Relaxed structures: Pn-3m Cu2O(110) on Fm-3m PbS(110)

1 cell of Cu2O(110) on 1 of PbS(110), with [001] along [1-10]; the film is strained by −0.9% and −0.9% in the plane and +1.5% along its normal. The learned potential PET-MAD placed the film on the substrate, for up to three pairs of terminations. DFT then relaxed up to 6 Å on each side of the interface, with the rest of the substrate held and the rest of the film rigid, and the same atoms of each slab alone.

The interface (32 Cu, 16 O, 11 Pb and 11 S atoms), relaxed in r2SCAN+rVV10:
70
Lattice="4.2033 0 0 0 5.9444 0 0 0 60.48" pbc="T T F"
Pb 0.002 0.223 7.439
S 4.201 2.885 7.514
S 2.102 0.034 9.289
Pb 2.099 3.016 9.357
Pb 4.202 0.081 11.659
S 0.002 2.871 11.687
S 2.102 0 13.682
Pb 2.102 2.972 13.682
Pb 0 0 15.784
S 0 2.972 15.784
S 2.102 0 17.886
Pb 2.102 2.972 17.886
Pb 0 0 19.987
S 0 2.972 19.987
S 2.102 0 22.089
Pb 2.102 2.972 22.089
Pb 0.005 0 24.183
S 4.164 2.964 24.152
Pb 2.216 2.969 26.281
S 2.163 5.936 26.378
S 4.183 2.953 28.266
Pb 0.014 5.943 28.42
Cu 2.887 2.988 29.942
O 3.715 0.03 30.899
Cu 0.566 1.494 31.274
O 1.636 3.004 31.313
Cu 0.566 4.51 31.272
Cu 2.784 0.029 32.478
Cu 2.81 3.002 32.724
O 1.903 0.028 34.1
Cu 0.822 1.506 34.147
Cu 0.822 4.493 34.148
O 3.962 3 34.154
Cu 2.898 0.027 35.639
Cu 2.899 2.999 35.64
O 3.926 0.027 37.161
Cu 0.799 1.51 37.161
O 1.869 2.999 37.161
Cu 0.798 4.488 37.16
Cu 2.899 0.027 38.683
Cu 2.898 2.999 38.681
O 1.869 0.027 40.203
Cu 0.798 1.516 40.202
O 3.926 2.999 40.203
Cu 0.799 4.482 40.204
Cu 2.898 0.027 41.724
Cu 2.899 2.999 41.725
O 3.926 0.027 43.245
Cu 0.799 1.51 43.246
O 1.869 2.999 43.245
Cu 0.798 4.488 43.245
Cu 2.899 0.027 44.768
Cu 2.898 2.999 44.766
O 1.869 0.027 46.288
Cu 0.798 1.516 46.287
O 3.926 2.999 46.288
Cu 0.799 4.482 46.289
Cu 2.898 0.027 47.809
Cu 2.899 2.999 47.81
O 3.95 0.033 49.294
Cu 0.851 1.501 49.316
O 1.91 3.004 49.345
Cu 0.848 4.505 49.311
Cu 2.763 0.026 50.708
Cu 2.975 3.002 50.864
Cu 0.986 1.618 52.195
Cu 0.986 4.387 52.2
O 4.046 3.002 52.332
O 1.912 0.03 52.381
Cu 3.672 0.032 53.049

The strained slab of Pn-3m Cu2O(110) alone (32 Cu and 16 O atoms), relaxed in r2SCAN+rVV10:
48
Lattice="4.2033 0 0 0 5.9444 0 0 0 35.84" pbc="T T F"
Cu 3.668 2.99 6.618
O 1.899 2.99 7.21
O 4.051 0.018 7.323
Cu 0.989 1.404 7.439
Cu 0.989 4.575 7.44
Cu 3.003 0.018 8.812
Cu 2.726 2.989 8.917
O 1.897 0.017 10.299
Cu 0.819 1.512 10.323
O 3.921 2.99 10.333
Cu 0.819 4.467 10.323
Cu 2.887 0.016 11.836
Cu 2.888 2.988 11.837
O 3.915 0.016 13.358
Cu 0.788 1.499 13.358
O 1.859 2.988 13.358
Cu 0.787 4.477 13.357
Cu 2.888 0.015 14.88
Cu 2.887 2.988 14.879
O 1.859 0.016 16.401
Cu 0.787 1.505 16.4
O 3.915 2.988 16.4
Cu 0.788 4.471 16.401
Cu 2.887 0.016 17.921
Cu 2.888 2.988 17.922
O 3.915 0.016 19.443
Cu 0.788 1.499 19.443
O 1.859 2.988 19.443
Cu 0.787 4.477 19.442
Cu 2.888 0.015 20.965
Cu 2.887 2.988 20.964
O 1.859 0.016 22.485
Cu 0.787 1.505 22.485
O 3.915 2.988 22.485
Cu 0.788 4.471 22.486
Cu 2.887 0.016 24.006
Cu 2.888 2.988 24.007
O 3.939 0.022 25.491
Cu 0.84 1.49 25.513
O 1.899 2.993 25.543
Cu 0.837 4.494 25.509
Cu 2.752 0.014 26.906
Cu 2.964 2.991 27.061
Cu 0.976 1.606 28.392
Cu 0.975 4.376 28.398
O 4.036 2.991 28.529
O 1.901 0.019 28.579
Cu 3.661 0.021 29.246
